Relaxed structures: Fm-3m KCl(100) on I-42d MgGeAs2(001)

2 cells of KCl(100) on 1 of MgGeAs2(001), with [010] along [100]; the film is strained by −4.8% and −4.8% in the plane and +0.8% along its normal. The learned potential PET-MAD placed the film on the substrate, for up to three pairs of terminations. DFT then relaxed up to 6 Å on each side of the interface, with the rest of the substrate held and the rest of the film rigid, and the same atoms of each slab alone.

The interface (16 As, 12 Cl, 8 Ge, 12 K and 8 Mg atoms), relaxed in r2SCAN+rVV10:
56
Lattice="5.9442 0 0 0 5.9442 0 0 0 53.76" pbc="T T F"
As 3.683 4.065 6.785
Mg 5.734 3.307 8.128
Ge 3.319 5.505 8.494
As 4.549 1.358 9.568
As 1.437 4.604 9.677
Mg 2.975 2.927 11.006
Ge 0.002 0.025 11.079
As 1.339 1.486 12.434
As 4.605 4.458 12.434
Mg 2.972 0 13.818
Ge 0 2.972 13.818
As 4.458 1.633 15.202
As 1.486 4.311 15.202
Mg 0 0 16.586
Ge 2.972 2.972 16.586
As 1.633 1.486 17.97
As 4.311 4.458 17.97
Ge 2.972 0 19.354
Mg 0 2.972 19.354
As 4.458 1.339 20.737
As 1.486 4.605 20.737
Ge 0 0 22.121
Mg 2.972 2.972 22.121
As 1.421 1.408 23.535
As 4.591 4.46 23.485
Ge 5.922 2.915 24.79
Mg 2.999 5.838 25.066
As 4.328 1.801 26.215
As 1.155 4.381 26.429
Ge 3.589 3.823 27.379
Mg 0.201 0.672 27.707
As 1.516 2.975 28.374
Cl 5.678 0.098 30.075
K 2.72 5.596 30.577
K 5.745 2.991 31.166
Cl 2.809 2.611 31.523
Cl 2.722 5.703 34.305
Cl 5.722 2.833 34.356
K 5.695 5.806 34.389
K 2.747 2.737 34.475
Cl 2.732 2.78 37.54
K 5.704 2.78 37.54
K 2.732 5.753 37.54
Cl 5.704 5.753 37.54
K 2.732 2.78 40.686
Cl 5.704 2.78 40.686
Cl 2.732 5.753 40.686
K 5.704 5.753 40.686
Cl 2.74 2.787 43.836
K 5.713 2.787 43.836
K 2.741 5.759 43.836
Cl 5.712 5.759 43.836
K 2.735 2.785 46.964
Cl 5.708 2.785 46.988
Cl 2.736 5.757 46.988
K 5.708 5.757 46.964

The strained slab of Fm-3m KCl(100) alone (12 Cl and 12 K atoms), relaxed in r2SCAN+rVV10:
24
Lattice="5.9442 0 0 0 5.9442 0 0 0 28.8" pbc="T T F"
Cl 2.727 2.776 6.517
K 5.701 2.778 6.564
K 2.729 5.75 6.563
Cl 5.697 5.753 6.555
K 2.725 2.767 9.672
Cl 5.698 2.764 9.687
Cl 2.724 5.739 9.687
K 5.696 5.736 9.698
Cl 2.723 2.759 12.835
K 5.695 2.759 12.835
K 2.723 5.731 12.835
Cl 5.695 5.731 12.835
K 2.723 2.759 15.981
Cl 5.695 2.759 15.981
Cl 2.723 5.731 15.981
K 5.695 5.731 15.981
Cl 2.731 2.765 19.131
K 5.704 2.765 19.131
K 2.732 5.737 19.131
Cl 5.703 5.737 19.131
K 2.726 2.763 22.258
Cl 5.698 2.763 22.283
Cl 2.726 5.735 22.283
K 5.698 5.735 22.258
